Relaxed structures: RbK5P2

In RbK5P2, one P atom in 6 (next to 8 K and 3 Rb) was replaced by Ge or Te. All runs used one cell of 24 atoms, in which the atoms and the lattice relaxed.

RbK5P2 (P3m1), relaxed in r2SCAN:
{"group": "P3m1", "cell": {"a": 5.7, "c": 10.193}, "sites": [["K", "1a", 0, 0, 0.3371], ["K", "1b", "1/3", "2/3", 0.1727], ["K", "1b", "1/3", "2/3", 0.6593], ["K", "1c", "2/3", "1/3", 0.4958], ["K", "1c", "2/3", "1/3", 0.8338], ["P", "1a", 0, 0, 0.6614], ["P", "1c", "2/3", "1/3", 0.1695], ["Rb", "1a", 0, 0, 0.0002]]}

Ge substituting for P (next to 8 K and 3 Rb) in RbK5P2 (P3m1), 1 in 6, spin-polarized, relaxed in r2SCAN:
{"group": "P31m", "cell": {"a": 9.951, "c": 10.361}, "sites": [["Ge", "1a", 0, 0, 0.8315], ["K", "1a", 0, 0, 0.1746], ["K", "1a", 0, 0, 0.4954], ["K", "2b", "1/3", "2/3", 0.1681], ["K", "2b", "1/3", "2/3", 0.5039], ["K", "3c", 0, 0.3374, 0.6581], ["K", "3c", 0, 0.6584, 0.8272], ["K", "3c", 0, 0.6671, 0.3404], ["P", "2b", "1/3", "2/3", 0.83], ["P", "3c", 0, 0.3355, 0.3384], ["Rb", "3c", 0, 0.3384, 0.0042]]}

Ge substituting for P (next to 8 K and 3 Rb) in RbK5P2 (P3m1), 1 in 6, spin-polarized, relaxed in PBEsol:
{"group": "P31m", "cell": {"a": 9.876, "c": 10.277}, "sites": [["Ge", "1a", 0, 0, 0.8319], ["K", "1a", 0, 0, 0.1733], ["K", "1a", 0, 0, 0.4966], ["K", "2b", "1/3", "2/3", 0.1669], ["K", "2b", "1/3", "2/3", 0.5057], ["K", "3c", 0, 0.3359, 0.6564], ["K", "3c", 0, 0.6579, 0.8273], ["K", "3c", 0, 0.6668, 0.3395], ["P", "2b", "1/3", "2/3", 0.8313], ["P", "3c", 0, 0.3354, 0.3381], ["Rb", "3c", 0, 0.3372, 0.0056]]}

Te substituting for P (next to 8 K and 3 Rb) in RbK5P2 (P3m1), 1 in 6, relaxed in r2SCAN:
{"group": "P31m", "cell": {"a": 10.01, "c": 10.432}, "sites": [["K", "1a", 0, 0, 0.178], ["K", "1a", 0, 0, 0.4904], ["K", "2b", "1/3", "2/3", 0.1674], ["K", "2b", "1/3", "2/3", 0.5053], ["K", "3c", 0, 0.3385, 0.655], ["K", "3c", 0, 0.6518, 0.8272], ["K", "3c", 0, 0.662, 0.3399], ["P", "2b", "1/3", "2/3", 0.8303], ["P", "3c", 0, 0.3282, 0.3389], ["Rb", "3c", 0, 0.3395, 0.0079], ["Te", "1a", 0, 0, 0.8296]]}

Te substituting for P (next to 8 K and 3 Rb) in RbK5P2 (P3m1), 1 in 6, relaxed in PBEsol:
{"group": "P31m", "cell": {"a": 9.935, "c": 10.328}, "sites": [["K", "1a", 0, 0, 0.1774], ["K", "1a", 0, 0, 0.4918], ["K", "2b", "1/3", "2/3", 0.1659], ["K", "2b", "1/3", "2/3", 0.5073], ["K", "3c", 0, 0.3368, 0.6538], ["K", "3c", 0, 0.6515, 0.827], ["K", "3c", 0, 0.6616, 0.3391], ["P", "2b", "1/3", "2/3", 0.8318], ["P", "3c", 0, 0.3276, 0.3385], ["Rb", "3c", 0, 0.3381, 0.0086], ["Te", "1a", 0, 0, 0.8305]]}
